Relaxed structures from a DFT study of an O vacancy near the interface of Al2O3 on Al0.25Ga0.75N(0001)

They can include metastable forms and reference structures, such as a clean host or a free molecule. Learned potentials proposed many of the starting structures, and made any amorphous part.

A periodic cell (Al71Ga56H4N75O78), relaxed in r2SCAN:
284
Lattice="11.4785 0 0 -0.4415 11.47 0 -0.3357 -0.4538 23.5157" pbc="T T T"
N 5.548 3.162 0.026
N 0.779 10.068 0.044
N 2.509 3.987 0.106
N 10.922 4.779 0.113
N 7.809 5.476 0.063
N 0.333 1.667 0.19
N 8.699 2.384 0.154
N 4.678 6.271 0.193
N 6.89 8.576 0.186
N 3.918 9.312 0.239
N 6.512 0.15 0.311
N 1.709 7.066 0.277
N 10.006 7.829 0.339
N 9.088 10.905 0.331
Al 5.147 1.441 0.716
Ga 2.161 2.165 0.71
Ga 7.321 3.701 0.687
Ga 2.541 10.608 0.749
Ga 10.453 2.991 0.75
Ga 4.297 4.449 0.764
Ga 1.197 5.239 0.799
Ga 9.542 5.982 0.811
Ga 6.507 6.748 0.777
Al 3.46 7.56 0.842
Ga 0.328 8.337 0.85
Ga 10.936 11.322 0.795
Al 8.26 0.705 0.881
Ga 8.635 9.08 0.907
Al 5.635 9.823 0.852
N 5.153 1.386 2.663
N 2.138 2.163 2.689
N 10.5 2.962 2.702
N 7.379 3.718 2.684
N 4.299 4.482 2.722
N 6.503 6.79 2.733
N 3.382 7.552 2.729
N 5.64 9.886 2.74
N 2.535 10.662 2.712
N 10.934 11.364 2.741
N 8.223 0.676 2.758
N 1.224 5.296 2.753
N 9.593 6.003 2.763
N 0.377 8.299 2.79
N 8.706 9.084 2.82
Al 6.485 0.178 3.335
Al 3.427 0.926 3.331
Ga 0.353 1.691 3.35
Ga 5.621 3.186 3.318
Ga 2.532 3.969 3.341
Ga 3.851 9.358 3.344
Ga 8.72 2.469 3.351
Ga 10.936 4.739 3.379
Ga 7.814 5.495 3.358
Ga 4.735 6.276 3.353
Al 1.668 7.038 3.372
Ga 10.053 7.799 3.38
Ga 6.932 8.573 3.403
Ga 0.793 10.109 3.393
Ga 9.15 10.886 3.389
N 6.516 0.18 5.236
N 3.4 0.899 5.25
N 0.312 1.725 5.31
N 8.782 2.478 5.309
N 5.64 3.216 5.277
N 2.541 3.979 5.294
N 10.927 4.707 5.338
N 7.809 5.545 5.311
N 4.791 6.315 5.31
N 1.663 7.036 5.27
N 10.033 7.837 5.331
N 3.834 9.388 5.296
N 0.823 10.128 5.339
N 9.171 10.841 5.342
N 6.985 8.563 5.354
Ga 8.283 0.683 5.919
Ga 5.172 1.431 5.9
Ga 2.097 2.197 5.948
Al 10.504 2.962 5.947
Ga 7.414 3.734 5.914
Ga 4.316 4.508 5.895
Ga 9.607 6.025 5.922
Al 6.528 6.807 5.907
Ga 3.425 7.583 5.918
Ga 0.347 8.328 5.936
Al 8.735 9.087 5.925
Ga 5.629 9.87 5.91
Al 2.549 10.635 5.925
Ga 11.391 -0.079 5.959
Ga 1.222 5.258 5.953
N 4.279 4.504 7.839
N 6.545 6.815 7.794
N 8.769 9.106 7.821
N 2.577 10.618 7.826
N -0.042 -0.038 7.919
N 8.296 0.718 7.877
N 5.169 1.456 7.851
N 2.07 2.247 7.929
N 10.51 2.918 7.86
N 7.451 3.707 7.866
N 1.265 5.241 7.926
N 9.634 6.018 7.866
N 3.443 7.634 7.871
N 0.362 8.325 7.883
N 5.594 9.884 7.857
Ga 5.644 3.246 8.439
Ga 4.77 6.311 8.416
Ga 6.976 8.628 8.43
Ga 6.514 0.201 8.494
Ga 3.405 0.935 8.511
Al 0.343 1.706 8.541
Al 8.762 2.46 8.463
Al 2.579 3.993 8.499
Ga 10.932 4.732 8.519
Ga 7.854 5.531 8.462
Ga 1.69 7.064 8.521
Ga 10.077 7.802 8.506
Al 3.868 9.39 8.473
Ga 0.821 10.101 8.542
Ga 9.206 10.897 8.488
N 8.798 2.482 10.35
N 4.795 6.296 10.336
N 5.637 3.284 10.377
N 2.668 4.021 10.416
N 7.837 5.55 10.41
N 6.966 8.717 10.362
N 3.879 9.436 10.372
N 9.237 10.907 10.432
N 6.482 0.219 10.453
N 3.385 0.915 10.485
N 0.324 1.713 10.491
N 10.913 4.716 10.493
N 1.721 7.059 10.491
N 10.094 7.773 10.455
N 0.872 10.058 10.508
Ga 7.437 3.734 10.928
Ga 6.534 6.884 10.95
Ga 5.15 1.526 11.02
Al 4.417 4.576 10.984
Ga 1.261 5.255 10.988
Ga 3.523 7.618 10.982
Ga 8.78 9.128 10.975
Al 5.623 9.923 10.985
Ga 8.299 0.697 11.062
Ga 2.105 2.263 11.062
Al 10.475 2.955 11.053
Al 2.575 10.62 11.117
Ga -0.034 -0.149 11.155
Ga 9.571 6.022 11.154
Ga 0.369 8.263 11.19
H 8.31 0.686 12.595
O 4.824 4.762 12.739
O 6.659 7.385 12.707
O 5.391 9.923 12.729
O 4.799 2.041 12.842
O 7.413 3.425 12.782
O 1.155 5.142 12.813
O 3.949 7.496 12.774
O 9.136 9.007 12.798
O 10.425 3.027 12.878
O 2.636 10.817 12.915
O 1.915 2.499 12.99
O 8.995 6.121 12.979
O -0.207 10.826 12.963
O 0.262 7.934 13.1
Al 8.208 7.719 13.534
Al 5.752 3.4 13.634
Al 0.552 3.656 13.637
Al 5.382 8.308 13.7
Al 8.808 2.879 13.807
Al 4.09 6.036 13.773
Al 4.215 10.721 13.829
Al 10.656 9.303 13.885
Al 3.376 2.186 13.961
Al 0.888 6.536 14.116
Al 1.62 -0.247 14.194
O 8.716 1.288 14.621
O -0.374 5.376 14.641
Al 9.323 5.749 14.71
O 2.581 6.075 14.658
O 7.01 8.582 14.748
O 5.553 0.423 14.814
O 4.221 3.519 14.85
O 5.221 6.758 14.889
O 4.288 9.3 14.868
O 3.093 0.747 14.998
O 9.522 7.561 14.989
O 0.435 0.789 15.088
O 6.81 2.938 15.084
O 0.735 9.726 15.073
O 9.486 10.192 15.085
O 9.226 3.947 15.175
Al 10.173 0.439 15.265
Al 7.066 1.079 15.44
O 0.714 3.294 15.374
O 7.601 5.803 15.629
Al 8.033 9.55 15.856
O 0.873 7.202 16.033
Al 6.563 7.248 16.021
Al 10.912 4.381 16.132
Al 7.431 4.133 16.288
Al 2.561 6.677 16.341
Al 4.499 0.756 16.358
O 7.295 11.025 16.416
Al 0.548 1.873 16.567
Al 4.235 3.908 16.589
Al 0.818 8.91 16.617
Al 3.96 8.937 16.554
O 10.278 1.276 16.795
Al 9.62 7.462 16.879
O 6.15 1.35 17.032
O 9.942 5.711 16.954
O 7.979 8.165 16.99
O 3.783 2.284 17.141
O 5.848 4.412 17.25
O 3.082 5.16 17.246
O 5.385 7.968 17.225
O 10.641 8.838 17.296
O 3.948 10.639 17.279
O -0.235 3.383 17.571
O 8.501 3.723 17.692
Al 7.143 0.282 17.937
O 1.498 1.271 17.98
Al 9.579 2.353 17.998
O 1.508 9.656 18.209
Al 9.07 5.269 18.62
O 8.455 1.102 18.683
Al 3.242 2.2 18.825
O 9.661 7.122 18.943
Al 5.042 7.562 18.907
Al 1.509 -0.187 19.015
Al 10.21 9.19 18.986
Al 5.829 4.533 19.089
O 5.881 10.701 19.09
O 2.07 3.565 19.2
Al 2.84 5.223 19.171
O 1.55 6.537 19.197
O 3.705 8.706 19.239
O 8.636 10.028 19.241
Al 4.075 10.539 19.18
O -0.657 10.894 19.171
O 4.576 5.901 19.263
O 3.369 0.468 19.437
Al 0.247 3.345 19.356
O 10.538 2.036 19.506
O 4.763 3.146 19.54
Al 1.898 8.335 19.466
Al 9.826 0.361 19.583
O 10.611 4.826 19.555
O 7.484 5.111 19.578
Al 7.063 9.584 19.734
Al -0.255 6.581 19.751
O 6.45 7.99 19.815
O 0.082 8.426 19.955
O 1.138 11.041 20.968
O 2.966 5.055 21.136
O 6.685 1.969 21.223
O 0.513 3.5 21.227
O 3.957 10.493 21.178
O 9.268 0.507 21.306
O 2.022 8.501 21.307
O 3.355 2.171 21.399
Al 5.191 2.815 21.416
O 5.738 4.66 21.393
Al 3.148 0.333 21.522
O 8.893 3.749 21.473
Al 7.543 5.025 21.523
O 10.791 6.283 21.499
O 7.189 9.655 21.505
O 7.977 6.818 21.611
O 4.785 7.527 21.593
O 9.976 9.169 21.62
Al 0.45 9.465 21.607
Al 2.208 3.543 21.737
Al 10.557 4.446 21.713
Al 8.304 2.016 21.775
Al 4.407 5.792 21.838
Al 6.58 7.968 21.756
Al 3.63 8.886 21.884
Al 9.578 7.444 22.033
Al 8.707 10.37 22.029
H -0.015 1.197 22.683
H 6.208 -0.324 22.801
H 1.341 6.637 22.772
N 3.129 0.414 23.512

A periodic cell (Al71Ga56H4N75O78, charge +2), relaxed in r2SCAN:
284
Lattice="11.4785 0 0 -0.4415 11.47 0 -0.3357 -0.4538 23.5157" pbc="T T T"
N 3.497 0.901 0.038
N 5.596 3.185 0.029
N 2.553 3.984 0.106
N 7.877 5.493 0.077
N 0.805 10.083 0.063
N 0.367 1.677 0.213
N 8.748 2.396 0.182
N 10.977 4.781 0.167
N 4.725 6.288 0.211
N 6.93 8.588 0.2
N 3.957 9.342 0.249
N 6.547 0.17 0.323
N 1.753 7.077 0.28
N 10.06 7.835 0.335
N 9.129 10.915 0.336
Al 5.193 1.46 0.745
Ga 7.381 3.723 0.716
Ga 2.179 2.182 0.757
Ga 10.495 2.993 0.796
Ga 4.334 4.47 0.781
Ga 1.255 5.253 0.827
Ga 9.594 6 0.846
Ga 6.559 6.761 0.797
Ga 2.569 10.618 0.776
Ga 10.966 11.333 0.822
Al 8.298 0.712 0.9
Al 3.502 7.581 0.852
Ga 0.37 8.346 0.868
Ga 8.679 9.085 0.912
Al 5.676 9.839 0.869
N 5.18 1.401 2.675
N 2.16 2.174 2.714
N 10.526 2.969 2.732
N 7.405 3.729 2.697
N 4.324 4.491 2.729
N 6.533 6.798 2.744
N 3.409 7.565 2.735
N 2.559 10.673 2.726
N 8.249 0.683 2.771
N 1.258 5.305 2.768
N 9.624 6.014 2.784
N 0.405 8.307 2.8
N 8.734 9.09 2.824
N 5.668 9.897 2.752
N 10.957 11.371 2.759
Al 6.51 0.186 3.35
Al 3.453 0.936 3.346
Ga 5.646 3.197 3.335
Ga 0.374 1.695 3.373
Ga 8.741 2.474 3.37
Ga 2.56 3.978 3.362
Ga 10.965 4.749 3.396
Ga 7.841 5.506 3.374
Ga 4.76 6.289 3.36
Al 1.696 7.05 3.385
Ga 10.08 7.811 3.396
Ga 6.958 8.583 3.413
Ga 3.879 9.368 3.357
Ga 0.817 10.116 3.407
Ga 9.171 10.891 3.403
N 6.525 0.185 5.247
N 3.414 0.903 5.259
N 0.321 1.726 5.324
N 8.788 2.483 5.324
N 5.65 3.221 5.287
N 2.551 3.982 5.308
N 10.937 4.713 5.35
N 7.818 5.551 5.322
N 4.8 6.322 5.315
N 1.674 7.043 5.279
N 10.043 7.845 5.341
N 3.848 9.394 5.306
N 0.835 10.131 5.349
N 6.994 8.569 5.362
N 9.177 10.843 5.352
Ga 8.289 0.685 5.927
Ga 5.183 1.435 5.908
Ga 2.107 2.195 5.948
Al 10.512 2.965 5.949
Ga 7.42 3.741 5.921
Ga 4.327 4.516 5.895
Ga 9.614 6.034 5.924
Al 6.535 6.814 5.913
Ga 3.435 7.59 5.921
Ga 0.355 8.332 5.941
Al 8.74 9.09 5.932
Ga 5.64 9.876 5.921
Al 2.56 10.639 5.928
Ga -0.083 -0.08 5.961
Ga 1.23 5.266 5.953
N 4.274 4.509 7.838
N 6.537 6.818 7.803
N 8.758 9.101 7.827
N 2.577 10.619 7.829
N -0.053 -0.046 7.918
N 8.289 0.716 7.887
N 5.168 1.456 7.862
N 2.065 2.235 7.927
N 10.503 2.916 7.859
N 7.439 3.713 7.875
N 1.256 5.242 7.929
N 9.624 6.024 7.867
N 3.437 7.639 7.877
N 0.354 8.324 7.891
N 5.592 9.889 7.875
Al 8.751 2.462 8.449
Ga 5.63 3.248 8.434
Ga 4.76 6.315 8.408
Ga 6.969 8.628 8.437
Ga 6.51 0.206 8.507
Ga 3.404 0.931 8.507
Al 0.333 1.695 8.524
Al 2.571 3.983 8.465
Ga 10.914 4.732 8.494
Ga 7.848 5.536 8.459
Ga 1.685 7.067 8.51
Ga 10.065 7.805 8.506
Al 3.863 9.393 8.475
Ga 0.818 10.105 8.523
Ga 9.196 10.888 8.482
N 8.77 2.49 10.334
N 4.763 6.301 10.334
N 5.596 3.291 10.381
N 2.641 3.997 10.376
N 7.82 5.551 10.415
N 6.943 8.706 10.377
N 3.863 9.438 10.383
N 9.208 10.884 10.428
N 6.472 0.226 10.489
N 3.376 0.905 10.489
N 0.297 1.688 10.476
N 10.882 4.709 10.472
N 1.698 7.049 10.498
N 10.069 7.774 10.463
N 0.864 10.062 10.491
Ga 7.4 3.734 10.891
Al 4.359 4.583 10.945
Ga 1.234 5.219 10.882
Ga 6.507 6.875 10.93
Ga 8.301 0.703 11.036
Ga 5.125 1.536 11.033
Ga 2.079 2.242 11.02
Al 10.456 2.942 11.007
Ga 3.499 7.622 10.973
Ga 8.749 9.115 10.997
Al 5.611 9.919 10.983
Ga -0.07 -0.182 11.135
Ga 0.344 8.285 11.145
Al 2.554 10.62 11.106
Ga 9.552 6.018 11.156
H 8.457 0.766 12.566
O 7.303 3.406 12.748
O 4.663 4.789 12.726
O 1.145 5.006 12.725
O 6.6 7.298 12.716
O 5.377 9.89 12.737
O 10.386 2.988 12.844
O 3.881 7.529 12.798
O 9.036 8.955 12.834
O 4.728 2.069 12.874
O 1.863 2.437 12.936
O -0.281 10.659 12.922
O 2.584 10.806 12.941
O 9.042 6.102 13.021
O 0.236 7.908 13.065
Al 8.155 7.612 13.533
Al 0.515 3.536 13.616
Al 5.636 3.494 13.565
Al 8.748 2.881 13.675
Al 5.366 8.253 13.697
Al 3.984 6.067 13.775
Al 0.797 6.394 13.767
Al 4.169 10.652 13.796
Al 10.537 9.185 13.95
Al 3.278 2.216 13.976
Al 1.491 -0.251 14.096
O 8.436 1.302 14.593
O -0.349 5.372 14.64
O 2.403 6.222 14.636
O 0.224 0.914 14.741
O 5.372 0.416 14.847
Al 9.358 5.694 14.798
O 6.973 8.464 14.776
O 4.055 3.565 14.896
O 5.124 6.679 14.924
O 4.367 9.302 14.929
O 9.044 3.905 15.045
O 9.651 7.651 15.007
Al 9.992 0.502 15.067
O 2.905 0.834 15.061
O 6.527 3.09 15.091
O 9.313 10.256 15.13
O 0.627 9.816 15.169
Al 6.797 1.339 15.302
O 0.891 3.355 15.353
O 7.581 5.806 15.486
Al 8.004 9.394 15.913
Al 6.525 7.112 16.02
Al 7.552 4.145 16.199
Al 0.473 1.808 16.335
Al -0.13 4.676 16.344
Al 2.355 5.852 16.309
Al 4.286 0.783 16.365
Al 5.076 9.594 16.488
O 10.185 1.334 16.576
Al 4.49 3.761 16.621
O 6.74 10.443 16.611
O 9.804 5.685 16.816
O 0.831 6.03 16.936
Al 9.721 7.491 16.922
Al 0.506 10.073 16.9
O 6.223 1.381 16.965
O 8.006 7.993 16.997
O 5.375 7.979 17.207
O 3.825 2.246 17.308
O 6.014 4.445 17.284
O 3.368 4.976 17.348
O 10.622 8.998 17.346
O 4.016 10.742 17.322
O 1.173 0.414 17.36
O -0.088 3.265 17.516
O 8.558 3.688 17.67
Al 7.094 0.259 17.918
Al 9.634 2.318 17.9
O 1.575 9.697 18.348
O 8.525 0.996 18.534
Al 9.123 5.242 18.552
O 9.786 7.127 18.856
Al 5.061 7.609 18.921
Al 1.503 -0.19 19.133
Al 3.541 2.296 19.104
Al 5.976 4.618 19.109
Al 10.18 9.11 19.107
O 2.149 3.472 19.226
Al 3.994 10.56 19.217
O 5.818 10.797 19.176
O 3.232 0.533 19.339
Al 0.281 3.35 19.337
Al 2.956 5.188 19.272
O 4.674 5.931 19.292
O 3.721 8.716 19.261
O 8.613 10.007 19.265
O -0.649 10.821 19.329
O 10.625 1.964 19.408
O 10.709 4.831 19.385
O 1.719 6.513 19.368
Al 1.932 8.323 19.526
Al 9.826 0.326 19.576
O 4.971 3.212 19.608
O 7.613 5.149 19.594
Al -0.145 6.531 19.71
O 6.463 8.063 19.82
Al 7.023 9.677 19.799
O 0.128 8.367 19.984
O 1.585 -0.366 21.049
O 6.77 1.979 21.246
O 0.548 3.521 21.207
O 3.095 4.985 21.158
O 3.91 10.556 21.155
O 9.295 0.521 21.294
O 3.435 2.169 21.31
O 2.048 8.562 21.349
O 5.846 4.716 21.434
O 10.789 6.223 21.448
Al 5.33 2.874 21.523
O 8.979 3.753 21.48
Al 3.141 0.36 21.64
Al 7.643 5.062 21.552
O 8.017 6.861 21.607
O 4.815 7.56 21.609
O 9.994 9.164 21.588
Al 0.472 9.487 21.642
O 7.188 9.706 21.554
Al 8.375 2.03 21.817
Al 2.248 3.528 21.752
Al 10.616 4.431 21.81
Al 6.616 7.997 21.778
Al 4.487 5.817 21.871
Al 3.662 8.923 21.9
Al 9.633 7.432 22.031
Al 8.738 10.384 22.04
H 0.02 1.202 22.707
H 6.257 -0.299 22.814
H 1.383 6.65 22.775

A periodic cell (Al71Ga56H4N75O78, charge +2), relaxed in r2SCAN:
284
Lattice="11.4785 0 0 -0.4415 11.47 0 -0.3357 -0.4538 23.5157" pbc="T T T"
N 3.493 0.892 0.021
N 5.579 3.183 0.02
N 2.535 3.984 0.085
N 7.855 5.49 0.068
N 0.792 10.072 0.052
N 0.356 1.673 0.205
N 8.734 2.399 0.179
N 10.96 4.778 0.184
N 4.705 6.29 0.172
N 6.91 8.594 0.18
N 6.536 0.168 0.32
N 1.737 7.07 0.272
N 10.041 7.835 0.319
N 3.95 9.334 0.251
N 9.113 10.915 0.314
Al 5.182 1.458 0.74
Ga 2.173 2.179 0.738
Ga 7.362 3.718 0.713
Ga 10.482 2.984 0.8
Ga 4.318 4.471 0.761
Ga 1.245 5.246 0.828
Ga 9.572 6.002 0.845
Ga 6.534 6.763 0.776
Al 3.487 7.571 0.844
Ga 2.556 10.615 0.769
Ga 10.951 11.327 0.809
Al 8.287 0.712 0.893
Ga 0.353 8.337 0.86
Ga 8.663 9.087 0.899
Al 5.666 9.839 0.871
N 5.171 1.393 2.671
N 2.153 2.164 2.701
N 10.517 2.959 2.733
N 7.395 3.721 2.693
N 4.314 4.485 2.714
N 6.52 6.79 2.728
N 3.399 7.553 2.726
N 2.55 10.663 2.718
N 10.948 11.361 2.748
N 8.241 0.675 2.765
N 1.248 5.294 2.767
N 9.611 6.007 2.781
N 0.394 8.295 2.793
N 8.723 9.082 2.812
N 5.659 9.888 2.75
Al 6.503 0.178 3.347
Al 3.444 0.926 3.341
Ga 5.635 3.192 3.329
Ga 0.368 1.684 3.368
Ga 8.731 2.466 3.369
Ga 2.554 3.968 3.358
Ga 10.954 4.74 3.395
Ga 7.827 5.499 3.372
Ga 4.751 6.278 3.357
Al 1.687 7.038 3.383
Ga 10.069 7.803 3.393
Ga 6.95 8.571 3.409
Ga 3.869 9.355 3.353
Ga 0.807 10.104 3.4
Ga 9.163 10.881 3.4
N 6.521 0.17 5.243
N 3.408 0.887 5.255
N 0.317 1.712 5.321
N 8.782 2.469 5.321
N 5.646 3.21 5.283
N 2.549 3.968 5.305
N 10.931 4.698 5.35
N 7.811 5.537 5.321
N 4.796 6.306 5.313
N 1.67 7.026 5.278
N 10.039 7.83 5.338
N 3.841 9.374 5.301
N 0.829 10.114 5.343
N 9.173 10.829 5.349
N 6.99 8.551 5.358
Ga 8.285 0.672 5.926
Ga 5.18 1.423 5.902
Ga 2.103 2.183 5.95
Ga 7.416 3.726 5.927
Ga 4.323 4.5 5.9
Ga 9.609 6.019 5.925
Al 6.53 6.798 5.917
Ga 3.43 7.57 5.926
Ga 0.353 8.314 5.941
Al 8.737 9.074 5.932
Ga 5.634 9.858 5.914
Al 2.555 10.62 5.923
Ga -0.085 -0.095 5.958
Al 10.505 2.949 5.951
Ga 1.226 5.247 5.957
N 4.274 4.488 7.844
N 6.535 6.797 7.809
N 8.759 9.082 7.828
N 2.576 10.593 7.824
N -0.048 -0.064 7.915
N 8.288 0.697 7.885
N 5.172 1.441 7.852
N 2.067 2.221 7.932
N 10.498 2.894 7.863
N 7.443 3.692 7.884
N 1.254 5.216 7.934
N 9.624 6.005 7.869
N 3.433 7.607 7.885
N 0.358 8.299 7.892
N 5.588 9.864 7.864
Ga 5.632 3.229 8.444
Ga 4.762 6.288 8.427
Ga 6.967 8.611 8.436
Ga 6.507 0.18 8.495
Ga 3.412 0.908 8.49
Al 0.333 1.679 8.527
Al 8.751 2.436 8.469
Al 2.575 3.968 8.484
Ga 10.911 4.709 8.503
Ga 7.849 5.517 8.468
Ga 1.679 7.034 8.526
Ga 10.069 7.784 8.508
Al 3.862 9.364 8.472
Ga 0.816 10.078 8.525
Ga 9.199 10.873 8.477
N 8.775 2.451 10.366
N 5.607 3.268 10.392
N 2.651 3.981 10.406
N 7.826 5.532 10.426
N 4.774 6.266 10.357
N 6.944 8.693 10.376
N 3.861 9.398 10.377
N 9.221 10.872 10.417
N 6.465 0.19 10.463
N 3.395 0.872 10.462
N 0.307 1.674 10.482
N 10.869 4.682 10.476
N 1.691 7 10.521
N 10.08 7.753 10.465
N 0.862 10.027 10.494
Ga 7.41 3.713 10.91
Ga 1.216 5.171 10.933
Ga 6.517 6.861 10.94
Ga 5.143 1.503 11.022
Ga 2.108 2.202 10.989
Al 10.461 2.919 11.039
Al 4.381 4.552 11.001
Ga 3.494 7.583 10.978
Ga 8.76 9.104 10.975
Al 5.6 9.898 10.986
Ga -0.06 -0.197 11.128
Ga 8.287 0.657 11.056
Al 2.558 10.592 11.087
Ga 9.556 6.005 11.163
Ga 0.353 8.246 11.175
H 8.319 0.58 12.584
O 6.621 7.335 12.715
O 5.325 9.891 12.745
O 7.348 3.43 12.77
O 4.71 4.734 12.794
O 1.01 4.896 12.77
O 3.868 7.482 12.796
O 9.083 8.979 12.805
O 4.793 2.01 12.869
O 1.958 2.334 12.91
O 10.422 2.949 12.889
O -0.255 10.707 12.937
O 2.575 10.81 12.898
O 9.06 6.147 13.033
O 0.275 7.865 13.117
Al 8.165 7.686 13.532
Al 0.618 3.331 13.633
Al 5.708 3.408 13.626
Al 8.775 2.944 13.736
Al 5.34 8.268 13.666
Al 4.027 6.049 13.814
Al 0.847 6.32 13.829
Al 4.134 10.7 13.804
Al 10.567 9.219 13.94
Al 3.362 2.141 13.978
Al 1.532 -0.213 14.079
O 8.553 1.354 14.542
O 2.455 5.949 14.629
O 0.283 1.084 14.71
O 6.946 8.613 14.735
O -0.326 5.472 14.843
Al 9.369 5.787 14.793
O 5.437 0.381 14.854
O 5.171 6.79 14.886
O 4.146 9.267 14.872
Al 10.055 0.546 15.05
O 2.982 0.725 15.015
O 4.176 3.423 14.957
O 9.582 7.698 15.018
O 6.666 2.998 15.134
O 9.086 4.012 15.075
O 9.412 10.288 15.053
O 0.635 9.886 15.185
O 1.323 3.37 15.341
Al 6.95 1.137 15.409
O 7.588 5.892 15.57
Al 7.956 9.638 15.817
Al 2.247 4.868 16.033
Al 6.536 7.256 15.988
Al 7.58 4.182 16.213
Al 4.362 0.733 16.361
Al 0.534 1.842 16.377
O 7.153 11.074 16.397
O 10.237 1.287 16.612
Al -0.29 4.895 16.564
Al 4.286 9.175 16.551
Al 4.666 3.534 16.702
O 9.759 5.89 16.938
Al 9.574 7.668 16.93
Al 0.466 10.117 16.913
O 6.065 1.438 17.016
O 1.123 5.69 17.041
O 7.903 8.268 16.978
O 5.293 7.93 17.209
O 3.725 2.117 17.315
O 6.099 4.372 17.334
O 3.463 4.726 17.285
O 3.924 10.674 17.314
O 1.196 0.44 17.376
O -0.123 3.293 17.409
O 10.592 9.052 17.384
O 8.639 3.772 17.66
Al 7.11 0.4 17.932
Al 9.66 2.358 17.873
O 1.549 9.697 18.331
O 8.497 1.16 18.619
Al 9.075 5.322 18.613
O 9.706 7.238 18.968
Al 5.049 7.575 18.954
Al 1.506 -0.187 19.147
Al 3.504 2.28 19.096
Al 5.945 4.602 19.135
Al 2.882 5.193 19.051
O 5.832 10.8 19.077
O 2.104 3.451 19.189
O 4.629 5.908 19.239
O 3.71 8.725 19.157
Al 10.158 9.154 19.172
Al 4.021 10.571 19.229
Al 0.277 3.402 19.317
O 10.719 4.897 19.299
O 8.604 10.102 19.254
O -0.65 10.864 19.348
O 3.242 0.507 19.387
O 10.674 2.004 19.367
O 1.684 6.544 19.376
Al 1.923 8.328 19.512
Al 9.827 0.391 19.571
O 4.962 3.164 19.582
O 7.579 5.166 19.618
Al -0.164 6.58 19.731
Al 7.024 9.691 19.745
O 6.473 8.07 19.78
O 0.135 8.409 20.013
O 1.591 -0.375 21.056
O 3.064 4.986 21.093
O 3.945 10.538 21.143
O 0.52 3.567 21.187
O 9.307 0.556 21.296
O 6.752 1.976 21.252
O 3.41 2.177 21.3
O 2.074 8.574 21.331
O 5.814 4.709 21.396
O 10.756 6.219 21.445
Al 5.301 2.864 21.508
O 8.969 3.766 21.471
O 4.803 7.562 21.547
O 7.162 9.725 21.512
Al 3.148 0.358 21.615
Al 7.613 5.065 21.562
O 7.984 6.865 21.608
O 9.955 9.171 21.551
Al 0.482 9.483 21.637
Al 2.229 3.557 21.72
Al 8.36 2.042 21.814
Al 10.598 4.437 21.844
Al 4.438 5.809 21.817
Al 6.602 8.015 21.759
Al 3.669 8.923 21.917
Al 9.601 7.44 22.013
Al 8.714 10.404 22.013
H 0 1.199 22.7
H 6.247 -0.304 22.811
H 1.372 6.634 22.767
